Crystal record: Sr2CaAs2O8 (R-3m)

This crystal was derived from Sr2CaP2O8 (R-3m; itself a constructed crystal) by replacing P by As.

Method
We optimised the atoms and lattice with plane-wave r2SCAN in VASP, keeping the symmetry. We then ran G0W0@r2SCAN (VASP) on the result. For comparison we relaxed it with PBEsol (VASP).

Computing times, on virtual CPUs of a shared Intel Xeon server
Method | k-points | One run
r2SCAN (VASP) | 6×6×6 | not given
PBEsol (VASP) | 6×6×6 | not given
r2SCAN+D4 (VASP) | 6×6×6 | not given
TASK (GPAW) | 6×6×6 | 5.4 min on 8 CPUs
HSE06 (VASP) | 4×4×4 | not given
G0W0@r2SCAN (VASP) | 3×3×3 | not given
evGW@r2SCAN (VASP) | 3×3×3 | not given
G0W0+BSE (VASP) | 5×5×5 | not given
One run is the wall time to compute the 13-atom cell from scratch, at fixed geometry with those k-points, plus any analysis of its bands, orbitals and charges, which differs between methods. The time of a method with +BSE in its name includes its semilocal bands and screening, but not the run whose gap it borrows.

The G0W0@r2SCAN gap is rough, as its basis and k-mesh aren't fully converged.

Structure
The crystal is trigonal (R-3m). Its primitive cell in extended XYZ format, in Å:
13
Lattice="-2.7836 4.8214 0 2.7836 4.8214 0 -2.7836 -1.6071 -6.609" pbc="T T T"
O 0 3.214 -0.28
O -2.784 4.821 -6.329
O -1.389 0.802 -1.949
O -1.394 7.233 -4.66
O -2.784 3.217 -1.949
O 0 4.819 -4.66
O -1.394 5.624 -1.949
O -1.389 2.412 -4.66
As -2.784 1.607 -5.216
As 0 6.429 -1.393
Ca 0 0 0
Sr 0 3.214 -2.616
Sr -2.784 4.821 -3.993

Ca has 6 O at 2.52 Å; As has 4 O at 1.67 to 1.70 Å.

Stability
At 0 K, PBEsol finds it unstable, with imaginary vibration at the zone centre (down to 65i cm⁻¹).

Properties
Property | r2SCAN | G0W0@r2SCAN | PBEsol
Band gap (eV) | 4.91 | 7.04 | 3.96
Formation energy (eV/atom) | −2.522 | n/a | −2.346
Volume per atom (Å³) | 13.65 | n/a | 13.54
Bulk modulus (GPa) | 97 | n/a | 94
Harmonic-mean electron mass (m_e) | 0.427 | n/a | 0.406
Harmonic-mean hole mass (m_e) | 2.47 | n/a | 2.31

In r2SCAN the valence edge is mainly O p. evGW@r2SCAN tends to overestimate gaps. The self-consistent evGW@r2SCAN in the program VASP gives a band gap of 7.75 eV. Excitons were added by the Bethe-Salpeter equation (G0W0+BSE, in VASP), on PBEsol bands moved rigidly to the gap of G0W0@r2SCAN. In tests, such excitons' binding energies lay up to 35% above those of published calculations. The ions are held still. In a polar crystal their screening weakens the real binding, at times severalfold if it is well under 1 eV. The equation's k-mesh and limited bands can put its refractive index 5% off, or 10% near the absorption edge. Too narrow a borrowed gap puts the excitons too low by as much, and an index too high. In G0W0+BSE, the lowest direct exciton's binding energy is 0.74 eV, the lowest bright exciton's energy is 6.40 eV and the mean refractive index at 589 nm is 1.81. The binding energy counts from the smallest direct gap, and that exciton is dark or weak.